Relaxed point defects in ZnBeTe2 (I-42d)

Each is one defect in a periodic cell, named by the atoms that it adds and removes. Nearby atoms may have rearranged, and its site needn't be the most stable one. Unless it was free, the lattice is the bulk crystal's, which may come from another functional.

One Zn vacancy (Be12Te24Zn11, charge -1, atomic moments summing to 0.7 μB), relaxed in r2SCAN:
47
Lattice="-2.949 8.8471 5.8464 -8.8471 2.949 -5.8464 -2.949 -8.8471 5.8464" pbc="T T T"
Zn -8.932 0.058 -2.982
Te -10.31 -1.619 -1.469
Te -7.384 1.634 -1.486
Te -10.316 4.268 -1.486
Zn -11.794 -0.016 0.008
Zn -5.912 0.006 -0.016
Be -8.858 2.947 -0.009
Zn -11.786 5.889 -0.007
Be -8.882 8.864 -0.015
Be -8.875 -2.982 0.051
Te -10.22 -4.509 1.344
Te -1.574 -1.387 1.35
Te -7.52 -1.473 1.462
Te -10.17 1.47 1.465
Te -4.272 1.465 1.454
Te -7.52 4.421 1.457
Te -10.182 7.379 1.465
Be -8.885 -5.842 2.887
Zn -11.715 -3.018 2.855
Zn -5.892 -2.95 2.934
Be -2.915 -0.067 2.884
Be -8.847 -0.004 2.929
Zn -5.88 2.947 2.928
Be -8.857 5.9 2.927
Zn -11.844 2.893 2.966
Te -4.393 -7.234 4.41
Te -7.365 -4.583 4.38
Te -10.333 -1.329 4.372
Te -4.419 -1.324 4.387
Te -7.369 1.324 4.389
Te -13.317 1.353 4.43
Te -10.331 4.572 4.375
Te -4.424 4.577 4.388
Te -7.372 7.225 4.377
Be -5.863 -5.916 5.847
Zn -8.838 -2.938 5.853
Be -5.896 -0.007 5.858
Zn -8.864 2.949 5.853
Be -5.876 5.931 5.903
Te -4.556 -4.434 7.323
Te -7.217 -1.475 7.321
Te -10.483 1.478 7.306
Te -4.571 1.473 7.309
Te -7.23 4.42 7.306
Be -5.85 -2.937 8.805
Zn -8.821 0.051 8.807
Be -5.927 2.933 8.8

Te in place of one Zn atom (Be12Te25Zn11, charge +2), loosely relaxed in r2SCAN:
48
Lattice="-2.949 8.8471 5.8464 -8.8471 2.949 -5.8464 -2.949 -8.8471 5.8464" pbc="T T T"
Zn -8.764 -0.063 -2.87
Be -5.857 2.904 -2.886
Zn -8.927 5.955 -2.841
Te -10.32 -1.635 -1.453
Te -7.363 1.631 -1.468
Te -10.329 4.254 -1.459
Be -8.787 -2.9 -0.052
Zn -11.775 0.02 -0.007
Zn -5.888 0.002 -0.012
Be -8.837 2.948 -0.01
Be -3.021 3.002 0.049
Zn -5.903 5.892 0.039
Be -8.796 8.781 0.05
Te -10.141 1.466 1.442
Te -7.507 -1.462 1.47
Te -4.278 1.468 1.458
Te -7.526 4.413 1.457
Te -10.169 7.342 1.451
Te -10.035 -4.261 1.607
Te -1.781 -1.649 1.613
Zn -11.723 3.008 2.836
Zn -5.883 -2.93 2.924
Be -8.835 0.011 2.918
Zn -5.913 2.942 2.911
Be -2.983 5.847 2.875
Be -8.841 5.884 2.905
Zn -5.966 8.803 2.852
Be -3.013 0.036 2.97
Te -4.63 -7.014 4.226
Te -13.057 1.136 4.229
Te -7.382 -4.545 4.379
Te -10.293 -1.328 4.388
Te -4.446 -1.321 4.415
Te -7.37 1.323 4.385
Te -10.314 4.579 4.373
Te -4.424 4.564 4.368
Te -7.384 7.223 4.368
Zn -8.846 2.942 5.807
Zn -2.964 2.942 5.835
Be -5.942 5.851 5.761
Be -5.92 0.014 5.853
Te -4.565 -4.424 7.278
Te -7.214 -1.469 7.32
Te -10.487 1.493 7.277
Te -4.585 1.479 7.312
Te -7.237 4.432 7.285
Be -5.861 3.006 8.714
Te -5.898 -0.006 11.657
